Relaxed point defects in Zn3HgTe4 (P-43m)

Each is one defect in a periodic cell, named by the atoms that it adds and removes. Nearby atoms may have rearranged, and its site needn't be the most stable one. Unless it was free, the lattice is the bulk crystal's, which may come from another functional.

One interstitial Zn atom (Hg12Te48Zn37, charge +2), relaxed in r2SCAN:
97
Lattice="6.2274 12.4549 6.2274 6.2274 6.2274 -12.4549 -6.2274 12.4549 -6.2274" pbc="T T T"
Zn 0.021 15.563 -15.572
Te 1.595 17.075 -14.06
Hg -0.002 12.489 -12.465
Zn 3.098 15.568 -12.479
Zn 3.079 9.361 -12.441
Hg -0.02 18.724 -12.444
Zn 3.128 21.816 -12.365
Te 4.598 10.87 -10.871
Te 1.631 14.086 -10.84
Te 4.574 17.045 -10.82
Te -1.612 17.072 -10.836
Te 1.623 20.301 -10.812
Te 4.637 23.317 -10.821
Zn 6.14 9.35 -9.372
Zn 3.098 12.444 -9.356
Zn -0.004 15.562 -9.366
Zn -0.005 9.367 -9.335
Zn 6.255 15.598 -9.331
Zn 3.121 18.694 -9.316
Zn 0.026 21.801 -9.316
Zn 6.218 21.82 -9.306
Zn 3.135 24.877 -9.29
Te 4.587 7.856 -7.853
Te -1.627 14.086 -7.871
Te 4.588 14.102 -7.893
Te 1.642 17.022 -7.86
Te 4.607 26.552 -7.855
Te 1.619 10.846 -7.846
Te 7.801 10.877 -7.808
Te 7.853 17.081 -7.834
Te 4.601 20.316 -7.84
Te 1.621 23.283 -7.813
Te 7.846 23.309 -7.844
Hg 0.234 18.924 -6.451
Hg 0.019 12.497 -6.258
Zn -3.144 15.575 -6.31
Zn 3.131 3.14 -6.234
Hg -0.002 6.259 -6.234
Zn -3.1 9.336 -6.219
Zn 3.085 9.333 -6.239
Zn 3.142 15.574 -6.2
Zn 9.327 15.572 -6.231
Hg 6.236 18.718 -6.221
Zn 3.139 21.809 -6.2
Hg 6.009 12.694 -5.998
Te -4.665 14.013 -4.664
Te -1.577 17.106 -4.657
Te 1.617 7.859 -4.599
Te -1.588 10.844 -4.643
Te 4.593 10.79 -4.593
Te 1.644 14.071 -4.608
Te 7.901 14.08 -4.563
Te 10.807 17.048 -4.568
Te 4.647 17.056 -4.609
Te 1.667 20.309 -4.555
Te 7.842 20.324 -4.594
Te 4.628 23.312 -4.613
Zn 3.1 6.213 -3.134
Zn -0.018 9.34 -3.128
Zn -3.102 12.352 -3.119
Zn 3.141 12.466 -3.11
Zn -3.121 15.532 -3.125
Zn 0.088 15.584 -3.101
Zn 6.254 15.581 -3.088
Zn 3.164 18.646 -3.098
Zn 9.308 18.699 -3.105
Zn -0.005 21.799 -3.127
Zn 3.123 24.926 -3.148
Te 1.641 10.818 -1.656
Te 1.662 23.274 -1.651
Te 1.592 4.634 -1.634
Te -1.646 7.87 -1.647
Te 4.562 7.872 -1.643
Te -1.569 14.03 -1.569
Te 4.615 14.088 -1.627
Te 1.635 17.086 -1.596
Te 7.849 17.081 -1.604
Te -1.618 20.327 -1.617
Te 4.608 20.323 -1.631
Hg -0.018 6.294 -0.022
Zn 3.128 9.368 0.023
Hg 6.239 12.489 0.005
Zn 3.148 15.591 -0.011
Hg 0.009 18.733 0.006
Hg 0.23 12.255 0.226
Te 1.614 7.875 1.612
Te 4.622 10.854 1.622
Te 7.869 14.101 1.615
Te 4.616 17.078 1.612
Te 1.638 20.319 1.627
Te 1.652 14.134 1.652
Zn 3.114 6.302 3.107
Zn 3.119 12.458 3.118
Zn 6.242 15.585 3.078
Zn 3.111 18.672 3.103
Te 4.579 14.139 4.579
Hg 5.992 12.235 5.988

Te in place of one Hg atom (Hg11Te49Zn36, charge +2), relaxed in r2SCAN:
96
Lattice="6.2274 12.4549 6.2274 6.2274 6.2274 -12.4549 -6.2274 12.4549 -6.2274" pbc="T T T"
Te 1.699 20.395 -16.98
Zn 0.064 15.506 -15.497
Zn 3.173 18.613 -15.503
Te 4.595 14.09 -14.076
Te 4.604 20.315 -14.075
Te 4.602 26.514 -14.078
Te 1.619 17.061 -14.044
Zn 3.057 9.41 -12.377
Hg 0.013 12.476 -12.446
Zn 3.128 15.568 -12.429
Hg 0.007 18.703 -12.424
Zn 3.111 21.79 -12.435
Te 6.23 31.119 -12.448
Te 4.612 10.87 -10.834
Te 1.632 14.076 -10.824
Te 7.854 14.084 -10.821
Te -1.612 17.067 -10.833
Te 4.607 17.068 -10.824
Te 1.627 20.308 -10.818
Te 7.842 20.308 -10.836
Te 4.609 23.29 -10.836
Zn -3.048 12.541 -9.412
Zn 0.016 15.58 -9.356
Zn 3.044 6.313 -9.275
Zn -0.007 9.366 -9.328
Zn 6.157 9.412 -9.274
Zn 9.325 12.446 -9.349
Zn 3.106 12.462 -9.316
Zn 6.215 15.563 -9.346
Zn 3.103 18.675 -9.334
Zn 6.212 21.79 -9.34
Zn 3.106 24.894 -9.345
Te -1.597 14.086 -7.853
Te 4.593 20.309 -7.855
Te 1.618 23.286 -7.855
Te 7.846 23.283 -7.85
Te 4.599 7.859 -7.821
Te 1.621 10.833 -7.844
Te 7.853 10.833 -7.837
Te 4.596 14.088 -7.848
Te 1.62 17.058 -7.845
Te 7.828 17.064 -7.841
Te 4.591 26.524 -7.846
Zn 9.281 15.511 -6.276
Zn -3.048 15.64 -6.294
Hg -0.003 18.692 -6.26
Zn 3.13 3.147 -6.226
Hg 0.014 6.249 -6.218
Zn -3.046 9.282 -6.166
Zn 3.1 9.36 -6.203
Hg 0.035 12.472 -6.226
Hg 6.198 12.464 -6.232
Zn 3.103 15.567 -6.222
Hg 6.19 18.689 -6.234
Zn 3.104 21.795 -6.243
Te 1.625 7.852 -4.592
Te -1.595 10.839 -4.611
Te 4.608 10.837 -4.602
Te 1.629 14.078 -4.597
Te 7.84 14.069 -4.601
Te -1.614 17.068 -4.603
Te 4.6 17.061 -4.61
Te 1.625 20.296 -4.613
Te 7.815 20.315 -4.606
Te 4.597 23.292 -4.618
Te 10.732 16.976 -4.492
Zn 0.078 3.183 -3.173
Zn -0.055 21.739 -3.174
Zn -3.095 6.222 -3.093
Zn 3.137 6.237 -3.122
Zn 0.003 9.335 -3.1
Zn 6.221 9.34 -3.117
Zn 3.11 12.447 -3.114
Zn 0.008 15.563 -3.122
Zn 6.207 15.568 -3.122
Zn 3.107 18.666 -3.12
Te 1.733 23.205 -1.727
Te 1.623 4.64 -1.618
Te 4.599 7.862 -1.623
Te 1.621 10.833 -1.621
Te 4.595 14.082 -1.631
Te 1.618 17.056 -1.622
Te 7.837 17.062 -1.631
Te 4.606 20.294 -1.634
Hg 0.003 6.276 -0.002
Zn 3.099 9.337 -0.002
Hg -0.003 12.434 -0.004
Hg 6.223 12.463 -0.042
Zn 3.111 15.562 -0.01
Hg 0.003 18.667 -0.004
Te 4.613 10.84 1.598
Te 7.85 14.089 1.586
Te 4.605 17.057 1.617
Te 1.627 20.283 1.627
Zn 3.061 12.393 3.062
Te 4.534 14.178 4.531

Te in place of one Zn atom (Hg12Te49Zn35, charge +2), relaxed in r2SCAN:
96
Lattice="6.2274 12.4549 6.2274 6.2274 6.2274 -12.4549 -6.2274 12.4549 -6.2274" pbc="T T T"
Te 1.633 17.042 -14.087
Zn 3.137 15.571 -12.445
Hg 0.11 18.596 -12.351
Zn 3.21 21.726 -12.389
Te 4.452 11.009 -11.011
Te 1.614 14.089 -10.853
Te -1.633 17.043 -10.833
Te 4.608 17.066 -10.838
Te 1.642 20.316 -10.8
Te 4.63 23.314 -10.831
Te 6.223 9.32 -9.352
Zn 0.014 15.578 -9.351
Zn 6.236 15.596 -9.353
Zn 6.225 21.786 -9.352
Zn 6.232 28.008 -9.355
Zn 3.04 12.531 -9.273
Zn 3.136 18.673 -9.316
Zn 0.009 21.803 -9.304
Zn 3.11 24.899 -9.323
Te 1.598 10.838 -7.853
Te -1.607 14.071 -7.888
Te 4.594 14.116 -7.864
Te 1.62 17.059 -7.855
Te 7.849 17.069 -7.854
Te 4.607 20.314 -7.854
Te 7.82 23.309 -7.87
Te 4.6 26.544 -7.862
Te 1.621 23.293 -7.835
Te 4.416 7.675 -7.664
Te 7.995 11.005 -7.685
Zn -3.021 15.637 -6.311
Hg 0.024 18.71 -6.25
Zn 9.238 21.729 -6.303
Hg 0.006 12.495 -6.225
Zn 3.092 15.582 -6.215
Zn 9.322 15.565 -6.245
Hg 6.199 18.67 -6.248
Zn 3.112 21.79 -6.232
Hg 6.205 24.924 -6.235
Zn 3.02 9.424 -6.144
Hg 6.113 12.578 -6.118
Te -4.421 13.895 -4.804
Te 1.598 7.834 -4.594
Te -1.589 10.812 -4.638
Te 4.602 10.827 -4.577
Te 1.631 14.074 -4.599
Te 7.865 14.093 -4.581
Te 10.826 17.046 -4.612
Te -1.593 17.064 -4.628
Te 4.6 17.058 -4.612
Te 1.629 20.302 -4.612
Te 7.818 20.3 -4.611
Te 4.606 23.293 -4.622
Zn 9.236 18.599 -3.182
Zn -3.023 18.745 -3.188
Zn 3.128 6.23 -3.123
Zn 0.001 9.342 -3.108
Zn -3.017 12.374 -3.061
Zn 3.099 12.454 -3.089
Zn 0.02 15.571 -3.123
Zn 6.197 15.565 -3.112
Zn 3.107 18.672 -3.126
Zn 0.008 21.802 -3.148
Zn 6.198 21.798 -3.12
Zn 3.114 24.908 -3.143
Te 1.626 4.595 -1.652
Te 4.599 7.847 -1.632
Te -1.646 7.858 -1.645
Te 1.614 10.824 -1.62
Te -1.597 14.07 -1.632
Te 4.589 14.077 -1.623
Te 7.807 17.047 -1.605
Te 1.621 17.058 -1.629
Te -1.604 20.328 -1.624
Te 4.587 20.308 -1.64
Te 1.638 23.277 -1.649
Hg 0.113 6.342 -0.11
Zn 3.13 9.352 -0.018
Hg 0.023 12.447 0.014
Hg 6.215 12.469 -0.009
Zn 3.099 15.565 -0.003
Zn 9.328 15.56 -0.01
Hg 0.024 18.695 -0.019
Hg 6.191 18.707 -0.011
Zn 3.113 21.787 -0.011
Te 1.64 7.872 1.627
Te 4.609 10.836 1.608
Te 1.622 14.08 1.622
Te 7.849 14.076 1.613
Te 4.601 17.062 1.602
Te 1.629 20.307 1.617
Zn 3.106 12.444 3.088
Zn 6.226 15.574 3.072
Zn 3.115 18.67 3.088
Te 4.586 14.099 4.567
Hg 6.118 12.363 6.1

One Zn vacancy (Hg12Te48Zn35, charge -2), relaxed in r2SCAN:
95
Lattice="6.2274 12.4549 6.2274 6.2274 6.2274 -12.4549 -6.2274 12.4549 -6.2274" pbc="T T T"
Te 1.587 20.416 -16.926
Zn 0.003 15.605 -15.575
Zn 3.072 24.84 -15.483
Te 4.595 14.059 -14.064
Te 1.606 17.1 -14.075
Hg -0.138 18.778 -12.558
Hg 0.014 12.464 -12.474
Zn 3.086 15.582 -12.476
Zn 3.068 21.858 -12.508
Hg 6.22 24.926 -12.455
Zn 3.163 9.404 -12.395
Hg 6.085 12.359 -12.358
Te 1.612 20.287 -10.875
Te 7.846 14.019 -10.834
Te 1.628 14.074 -10.835
Te 4.624 17.04 -10.845
Te -1.617 17.064 -10.845
Te 4.611 23.273 -10.845
Te 4.668 10.692 -10.705
Zn 3.153 12.383 -9.432
Zn -0.005 15.565 -9.355
Zn 3.104 18.676 -9.383
Zn 6.238 21.784 -9.36
Zn 3.117 24.902 -9.361
Zn 3.154 6.264 -9.253
Zn 6.24 15.517 -9.345
Zn 9.372 18.674 -9.303
Zn 9.341 24.895 -9.337
Te 4.63 7.971 -7.966
Te 7.794 10.696 -7.973
Te 1.616 10.817 -7.853
Te 4.613 14.027 -7.864
Te -1.629 14.072 -7.863
Te 1.63 17.052 -7.857
Te 4.606 20.286 -7.874
Te 1.616 23.276 -7.865
Te 7.854 23.264 -7.852
Te 4.601 26.535 -7.867
Te 7.851 17.039 -7.846
Te 10.846 20.287 -7.806
Zn 3.123 9.241 -6.266
Hg 6.353 12.361 -6.339
Zn 3.134 15.529 -6.254
Zn 3.121 21.783 -6.25
Hg 0.017 6.219 -6.227
Hg -0.006 12.436 -6.246
Zn -3.143 15.477 -6.165
Zn 9.374 15.581 -6.199
Hg -0.017 18.668 -6.233
Hg 6.254 18.699 -6.228
Zn 3.112 28.013 -6.221
Hg -6.089 12.553 -6.126
Te 4.619 10.824 -4.661
Te 1.618 7.824 -4.576
Te -1.614 10.808 -4.608
Te 1.626 14.06 -4.609
Te 7.848 14.055 -4.63
Te 4.616 17.041 -4.631
Te -1.612 17.051 -4.603
Te 10.849 17.103 -4.609
Te 1.632 20.291 -4.617
Te 7.86 20.289 -4.602
Te 4.613 23.273 -4.628
Zn 6.225 9.331 -3.16
Zn -3.14 12.489 -3.192
Zn 0.006 3.108 -3.06
Zn 3.095 6.181 -3.083
Zn -0.012 9.319 -3.095
Zn 3.134 12.411 -3.146
Zn 6.238 15.544 -3.134
Zn -0.008 15.556 -3.118
Zn 3.125 18.658 -3.131
Zn 0.012 21.788 -3.112
Zn 6.246 21.784 -3.126
Zn 3.117 24.88 -3.113
Te 1.61 4.596 -1.561
Te 4.605 7.846 -1.635
Te 1.63 10.816 -1.614
Te -1.626 14.076 -1.631
Te 4.6 14.06 -1.641
Te 7.842 17.033 -1.626
Te 1.623 17.054 -1.622
Te -1.627 20.306 -1.631
Te 4.61 20.284 -1.638
Te 1.612 23.282 -1.609
Zn 3.096 9.3 0.023
Hg -0.011 12.471 -0.02
Hg 6.235 12.457 -0.002
Zn 3.12 15.557 -0.004
Zn 3.122 21.783 -0.009
Te 4.61 10.82 1.618
Te 1.644 14.05 1.624
Te 7.847 14.065 1.637
Te 4.615 17.038 1.624
Te 1.628 20.305 1.627

One Hg vacancy (Hg11Te48Zn36, charge -2), relaxed in r2SCAN:
95
Lattice="6.2274 12.4549 6.2274 6.2274 6.2274 -12.4549 -6.2274 12.4549 -6.2274" pbc="T T T"
Zn 3.011 18.765 -15.664
Zn 3.136 24.91 -15.54
Te 4.589 14.07 -14.085
Te 1.612 17.048 -14.112
Te 4.576 20.292 -14.102
Te 4.601 26.559 -14.077
Zn 3.081 15.573 -12.469
Hg -0.011 18.666 -12.501
Zn 3.108 21.79 -12.462
Te 4.61 10.813 -10.84
Te 1.607 14.067 -10.832
Te 7.855 14.07 -10.823
Te -1.624 17.057 -10.841
Te 4.607 17.052 -10.84
Te 1.611 20.291 -10.835
Te 4.61 23.28 -10.844
Te 7.849 26.549 -10.831
Zn 6.298 9.247 -9.439
Zn 3.124 12.436 -9.363
Zn 9.316 24.9 -9.364
Zn 6.126 28.089 -9.433
Zn -0.026 15.548 -9.325
Zn 6.256 15.591 -9.325
Zn 3.109 18.673 -9.341
Zn 6.235 21.789 -9.346
Zn 3.108 24.895 -9.336
Te 4.6 7.846 -7.882
Te 1.616 10.83 -7.851
Te 7.843 10.801 -7.875
Te -1.659 14.074 -7.852
Te 4.607 14.076 -7.861
Te 4.597 26.533 -7.864
Te 1.607 17.059 -7.843
Te 7.89 17.058 -7.843
Te 4.605 20.295 -7.846
Te 1.609 23.279 -7.836
Te 7.866 23.257 -7.845
Zn 9.436 21.712 -6.301
Hg 6.214 24.885 -6.251
Zn 3.128 9.32 -6.248
Hg -0.045 12.438 -6.243
Hg 6.267 12.457 -6.245
Zn 3.114 15.559 -6.231
Hg -0.013 18.684 -6.193
Hg 6.28 18.685 -6.228
Zn 3.115 21.785 -6.21
Zn -3.205 15.481 -6.14
Zn 9.436 15.648 -6.128
Te -4.788 13.904 -4.787
Te 11.002 17.229 -4.77
Te 1.618 7.845 -4.612
Te -1.661 10.825 -4.617
Te 4.613 10.836 -4.62
Te 1.612 14.063 -4.613
Te 7.87 14.08 -4.605
Te -1.643 17.035 -4.604
Te 4.618 17.055 -4.621
Te 1.621 20.305 -4.583
Te 7.886 20.298 -4.603
Te 4.597 23.283 -4.593
Zn 9.425 18.586 -3.192
Zn 3.092 6.208 -3.105
Zn -0.029 9.347 -3.139
Zn 6.216 9.333 -3.108
Zn 3.11 12.446 -3.116
Zn -0.013 15.562 -3.11
Zn 6.236 15.557 -3.115
Zn 3.118 18.667 -3.115
Zn 6.239 21.767 -3.137
Zn 0.091 21.871 -3.024
Zn 3.033 24.809 -3.029
Te 1.623 4.583 -1.614
Te 4.59 7.847 -1.617
Te 1.613 10.821 -1.621
Te 4.606 14.067 -1.62
Te 1.616 17.048 -1.612
Te 7.862 17.052 -1.634
Te 4.59 20.307 -1.63
Te 1.455 23.449 -1.457
Zn 3.019 21.861 -0.099
Hg -0.002 6.215 -0.008
Zn 3.125 9.363 0.035
Hg 0.002 12.488 -0.002
Hg 6.23 12.458 0.047
Zn 9.318 15.538 0.011
Zn 3.118 15.565 0.021
Hg 0 18.717 -0.004
Hg 6.212 18.661 -0.019
Te 1.648 14.062 1.648
Te 4.619 17.036 1.643
Te 4.612 10.833 1.659
Te 7.852 14.069 1.658
Zn 3.219 12.548 3.22
Zn 6.156 15.484 3.211
Te 4.791 13.915 4.789
